Relaxed surfaces of Mo3Ta4W2 (I4/mmm)

Miller indices refer to the conventional cell with roughly a = 3.2 Å, c = 28.9 Å. A slab's termination, or an adsorbate's site, needn't be the most stable one. Unless it was free, the lattice is the bulk crystal's, which may come from another functional.

A (110) slab (15 Mo, 20 Ta and 10 W atoms), relaxed in r2SCAN:
45
Lattice="4.5412 0 0 -2.2706 14.4723 0 0 0 23.9823" pbc="T T F"
Mo 0 0 7.448
Mo 0 3.257 7.448
Mo 2.271 11.215 7.448
Ta 2.27 1.613 7.531
Ta 2.27 4.818 7.501
W 0 6.515 7.548
W 2.27 7.957 7.548
Ta 0.001 9.654 7.501
Ta 0 12.859 7.531
Mo 2.271 0 9.7
Ta 0 1.606 9.711
Mo 2.27 3.23 9.701
Ta 0 4.803 9.717
W 2.271 6.478 9.73
W 0 7.994 9.73
Ta 2.271 9.669 9.717
Mo 0 11.243 9.701
Ta 2.271 12.866 9.711
Mo 0 0 11.991
Ta 2.27 1.607 11.991
Mo -0.001 3.232 11.991
Ta 2.27 4.797 11.991
W 0 6.481 11.991
W 2.271 7.992 11.991
Ta 0 9.675 11.991
Mo 2.271 11.24 11.991
Ta 0 12.865 11.991
Mo 2.271 0 14.282
Ta 0 1.606 14.272
Mo 2.27 3.23 14.281
Ta 0 4.803 14.265
W 2.271 6.478 14.252
W 0 7.994 14.252
Ta 2.271 9.669 14.265
Mo 0 11.243 14.281
Ta 2.271 12.866 14.272
W 0 6.515 16.434
W 2.27 7.957 16.434
Mo 0 0 16.534
Ta 2.27 1.613 16.452
Mo 0 3.257 16.534
Ta 2.27 4.818 16.481
Ta 0.001 9.654 16.481
Mo 2.271 11.215 16.534
Ta 0 12.859 16.452

A (109) slab (15 Mo, 20 Ta and 10 W atoms), relaxed in r2SCAN:
45
Lattice="3.2111 0 0 -1.6055 20.4511 0 0 0 24.0591" pbc="T T F"
Mo 1.606 0.032 7.492
Mo 1.606 4.574 7.49
Mo 1.606 9.138 7.5
Ta 0 11.374 7.52
Ta 0.001 2.297 7.556
Ta 0 6.851 7.55
W 1.606 13.701 7.613
W 0 15.85 7.561
Ta 1.606 18.197 7.555
Ta 0 0.025 9.747
Mo 1.606 2.298 9.736
Ta 0 4.578 9.739
Mo 1.606 6.86 9.737
Ta 0 9.115 9.736
W 0 13.615 9.748
Mo 0 18.207 9.736
W 1.605 11.412 9.785
Ta 1.605 15.939 9.797
Mo 1.606 0.032 12.03
Ta 0 2.303 12.021
Mo 1.605 4.585 12.02
Ta 0 6.847 11.998
W 0 11.356 12.005
Mo 0 15.929 12.039
Ta 1.605 18.211 12.038
W 1.605 9.159 12.054
Ta 1.605 13.667 12.061
Ta 0 0.038 14.312
Mo 1.605 2.307 14.323
Ta 0 4.575 14.263
W 1.606 6.899 14.312
W 0 9.103 14.274
Ta 1.605 11.4 14.323
Mo 0 13.655 14.322
Ta 1.605 15.936 14.32
Mo 0 18.216 14.323
W 0 6.813 16.446
Ta -0.001 2.317 16.504
W 1.605 4.665 16.498
Ta 1.606 9.141 16.539
Ta 1.605 13.664 16.509
Ta 1.605 18.218 16.504
Mo 1.605 0.031 16.567
Mo -0.001 11.376 16.559
Mo 0 15.941 16.569

A (107) slab (15 Mo, 20 Ta and 10 W atoms), relaxed in r2SCAN:
45
Lattice="3.2111 0 0 -1.6055 18.3237 0 0 0 27.2384" pbc="T T F"
W 0 4.946 7.709
Ta 1.606 2.762 7.784
Mo 0 0.553 8.035
Ta -0.001 16.618 8.356
Mo 1.607 14.396 8.569
Ta 0.002 12.18 8.882
Mo 1.605 9.958 9.051
Ta 0.001 7.752 9.343
W 1.606 5.327 9.652
W 0 3.099 10.03
Ta 1.606 0.809 10.252
Mo 1.605 16.914 10.532
Ta 0 14.654 10.825
Mo 1.606 12.415 11.075
Ta -0.001 10.184 11.338
Mo 1.606 7.936 11.552
Ta 0.001 5.683 11.933
W 1.606 3.36 12.189
W 0 1.166 12.537
Ta 0 17.179 12.786
Mo 1.605 14.945 13.093
Ta 0 12.689 13.378
Mo 1.606 10.446 13.619
Ta 0 8.202 13.861
Mo 1.606 5.946 14.145
Ta 0 3.712 14.452
W 1.605 1.402 14.701
W 1.605 17.531 15.05
Ta -0.001 15.209 15.305
Mo 1.605 12.955 15.686
Ta 0.001 10.708 15.9
Mo 1.605 8.476 16.164
Ta 0 6.237 16.413
Mo 1.606 3.977 16.706
Ta 0 1.758 16.987
W 0 17.793 17.209
W 1.605 15.564 17.586
Ta -0.001 13.139 17.895
Mo 1.606 10.933 18.187
Ta -0.002 8.711 18.356
Mo 1.604 6.495 18.67
Ta 0.001 4.273 18.883
Mo 1.606 2.014 19.203
W 0 15.945 19.53
Ta 1.605 18.129 19.454

A (112) slab (30 Mo, 40 Ta and 20 W atoms), relaxed in r2SCAN:
90
Lattice="4.5412 0 0 0 29.2986 0 0 0 26.1157" pbc="T T F"
Mo 0 0.159 7.71
Ta 2.271 1.706 7.852
Ta 2.271 16.415 7.93
Mo 0 3.25 8.012
Mo 0 17.942 8.042
Ta 2.271 4.807 8.264
Ta 2.271 19.45 8.28
W 0 6.429 8.555
W 0 21.114 8.573
W 2.271 7.849 8.77
W 2.271 22.529 8.788
Ta 0 9.514 8.967
Ta 0 24.188 8.982
Mo 2.271 11.066 9.151
Mo 2.271 25.73 9.157
Ta 0 12.657 9.458
Ta 0 27.333 9.473
Mo 2.271 14.258 9.646
Mo 2.271 28.921 9.603
Ta 0 15.845 9.895
Ta 0 1.238 10.001
Mo 2.271 2.839 10.212
Mo 2.271 17.488 10.205
Ta 0 4.4 10.457
Ta 0 19.052 10.453
W 2.271 6.044 10.715
W 2.271 20.705 10.721
W 0 7.546 10.936
W 0 22.208 10.946
Ta 2.271 9.202 11.17
Ta 2.271 23.867 11.193
Mo 0 10.754 11.383
Mo 0 25.416 11.406
Ta 2.271 12.364 11.631
Ta 2.271 27.012 11.674
Mo 0 13.939 11.891
Mo 0 28.586 11.947
Ta 2.271 0.879 12.234
Ta 2.271 15.52 12.18
Mo 0 17.118 12.44
Mo 0 2.487 12.475
Ta 2.271 4.036 12.706
Ta 2.271 18.683 12.687
W 0 5.698 12.947
W 0 20.348 12.947
W 2.271 7.191 13.169
W 2.271 21.84 13.168
Ta 0 8.854 13.41
Ta 0 23.506 13.428
Mo 2.271 10.403 13.64
Mo 2.271 25.07 13.676
Ta 0 12.011 13.881
Ta 0 26.669 13.936
Mo 2.271 13.602 14.168
Mo 2.271 28.249 14.225
Ta 0 15.176 14.441
Ta 0 0.525 14.485
Mo 2.271 2.136 14.732
Mo 2.271 16.773 14.709
Ta 0 3.688 14.946
Ta 0 18.321 14.923
W 2.271 5.344 15.18
W 2.271 19.98 15.17
W 0 6.846 15.401
W 0 21.483 15.395
Ta 2.271 8.49 15.659
Ta 2.271 23.136 15.662
Mo 0 10.051 15.904
Mo 0 24.701 15.911
Ta 2.271 11.651 16.114
Ta 2.271 26.343 16.221
Mo 0 13.267 16.513
Mo 0 27.93 16.47
Ta 2.271 14.855 16.642
Ta 2.271 0.233 16.658
Mo 0 1.823 16.965
Mo 0 16.458 16.959
Ta 2.271 3.376 17.148
Ta 2.271 18 17.134
W 0 5.041 17.346
W 0 19.659 17.327
W 2.271 21.074 17.543
W 2.271 6.461 17.561
Ta 0 22.738 17.835
Ta 0 8.083 17.852
Mo 2.271 9.64 18.104
Mo 2.271 24.247 18.074
Ta 0 25.773 18.185
Ta 0 11.184 18.263
Mo 2.271 12.731 18.406
